Relaxed point defects in Ga2TiO5 (Cmcm)

Each is one defect in a periodic cell, named by the atoms that it adds and removes. Nearby atoms may have rearranged, and its site needn't be the most stable one. Unless it was free, the lattice is the bulk crystal's, which may come from another functional.

Ti in place of one O atom (Ga20O49Ti11, charge -3, atomic moments summing to 0.9 μB), loosely relaxed in r2SCAN:
80
Lattice="0 -9.8094 0 0 0 10 -9.0428 -4.9047 0" pbc="T T T"
Ga -7.297 -8.542 0.501
Ga -1.746 -3.637 0.508
Ga -3.671 -8.469 0.597
Ga -5.37 -3.564 0.596
Ga -9.04 -13.411 0.655
O -7.243 -12.836 0.715
O -5.534 -7.952 0.716
O -1.797 -7.932 0.712
O -3.508 -3.049 0.713
O -9.041 -8.126 0.996
O -9.041 -5.432 1.122
O -7.123 -10.298 1.154
O -3.507 -10.262 1.226
O -5.528 -5.358 1.229
O -1.92 -5.396 1.153
O -5.354 -12.271 2.345
O -3.682 -7.378 2.347
O -0.001 -7.266 2.348
Ti -7.201 -11.627 2.49
Ti -3.601 -11.579 2.513
Ti -9.042 -6.729 2.483
Ti -5.437 -6.678 2.517
Ti -1.841 -6.722 2.495
O -7.212 -7.374 2.609
O -1.829 -2.476 2.599
O -0.012 -0.436 3.715
O -7.192 -13.085 3.848
O -7.258 -10.333 3.836
O -1.793 -5.425 3.838
O -3.749 -10.334 3.857
O -1.839 -8.158 3.875
O -5.279 -5.434 3.86
O -0.001 -3.022 4.221
O -5.369 -7.994 4.295
O -3.671 -3.086 4.295
Ga -7.226 -8.486 4.39
Ga -1.817 -3.582 4.389
Ga -9.031 -13.312 4.465
Ga -3.569 -8.544 4.496
Ga -5.469 -3.641 4.49
Ga -0.003 -1.259 5.454
Ga -7.488 -11.21 5.627
Ga -3.727 -11.244 5.626
O -7.203 -6.78 5.636
Ga -5.323 -6.343 5.63
Ga -1.563 -6.307 5.627
O -1.846 -1.872 5.637
O -5.577 -11.793 5.736
O -3.47 -6.884 5.749
O -9.035 -14.238 6.111
O -3.616 -9.439 6.219
O -7.474 -9.29 6.181
O -5.427 -4.535 6.215
O -1.562 -4.381 6.185
Ti -9.039 -12.63 7.228
Ti -7.398 -7.796 7.418
Ti -1.659 -2.884 7.416
O -0.003 -1.865 7.382
Ti -3.628 -8.085 7.541
O -5.418 -7.295 7.494
Ti -5.414 -3.186 7.536
O -3.635 -2.379 7.499
Ti -0.003 -4.923 7.636
O -7.116 -12.39 7.793
O -1.923 -7.489 7.79
O -7.365 -9.402 8.745
O -1.675 -4.491 8.746
O -9.041 -13.983 8.843
O -3.72 -9.412 8.871
O -5.338 -4.51 8.871
O -9.041 -11.35 9.039
Ga -0.001 -1.03 9.222
O -7.349 -6.804 9.275
O -3.711 -6.834 9.346
O -1.695 -1.896 9.274
O -5.331 -11.741 9.355
Ga -3.544 -11.192 9.444
Ga -5.501 -6.288 9.447
Ga -7.156 -11.261 9.459
Ga -1.883 -6.356 9.458

Ti in place of one Ga atom (Ga19O50Ti11, charge +1), loosely relaxed in r2SCAN:
80
Lattice="0 -9.8094 0 0 0 10 -9.0428 -4.9047 0" pbc="T T T"
Ti -9.041 -13.382 0.632
Ga -7.243 -8.465 0.571
Ga -3.654 -8.46 0.584
Ga -5.387 -3.553 0.583
Ga -1.796 -3.561 0.569
O -7.221 -12.861 0.759
O -1.82 -7.959 0.76
O -9.041 -7.891 0.758
O -5.451 -7.913 0.756
O -3.59 -3.008 0.753
O -7.249 -10.276 1.163
O -3.614 -10.257 1.189
O -1.794 -5.373 1.16
O -9.041 -5.343 1.198
O -5.427 -5.35 1.188
O -0.001 -7.387 2.433
O -5.431 -12.264 2.48
Ti -7.227 -11.556 2.496
Ti -3.614 -11.564 2.5
O -7.239 -7.365 2.508
O -3.613 -7.359 2.478
Ti -5.427 -6.656 2.5
Ti -1.817 -6.649 2.496
O -1.802 -2.463 2.508
Ti 0.001 -1.802 2.548
O -7.245 -10.258 3.801
O -3.619 -10.26 3.81
O -5.428 -5.352 3.81
O -1.802 -5.353 3.8
O -0.003 -0.462 3.827
O -7.255 -12.821 4.236
O -9.042 -7.931 4.243
O -5.413 -7.918 4.238
O -1.792 -7.917 4.234
O -3.629 -3.013 4.239
Ga -7.22 -8.46 4.422
Ga -3.606 -8.464 4.418
Ga -5.439 -3.555 4.417
Ga -1.822 -3.553 4.419
Ga -0.002 -8.48 4.455
Ga -7.239 -11.151 5.572
Ga -3.628 -11.157 5.572
Ga -5.416 -6.25 5.571
Ga -1.809 -6.245 5.571
Ga -0.001 -1.352 5.603
O -5.438 -11.703 5.746
O -7.229 -6.795 5.742
O -3.608 -6.8 5.746
O -1.814 -1.891 5.743
O -0.003 -6.795 5.769
O -9.041 -14.266 6.224
O -7.229 -9.355 6.18
O -3.605 -9.36 6.187
O -5.436 -4.452 6.186
O -1.812 -4.45 6.177
O -7.24 -12.237 7.523
Ti -3.621 -8.059 7.497
Ti -7.226 -8.038 7.484
Ti -0.001 -8.028 7.503
O -5.418 -7.347 7.499
O -1.804 -7.335 7.523
Ti -5.422 -3.152 7.497
Ti -1.815 -3.135 7.484
O -3.624 -2.442 7.5
O 0 -2.426 7.491
O -3.633 -9.356 8.815
O -7.256 -9.342 8.801
O -5.41 -4.45 8.813
O -1.785 -4.441 8.799
O -9.041 -14.252 8.856
O -7.234 -6.784 9.233
O -1.808 -1.88 9.233
O -5.429 -11.709 9.274
O -3.615 -6.807 9.272
O 0 -6.822 9.278
Ga -3.617 -11.152 9.421
Ga -7.225 -11.132 9.378
Ga -5.426 -6.245 9.422
Ga -1.819 -6.231 9.377
Ga 0 -1.374 9.386
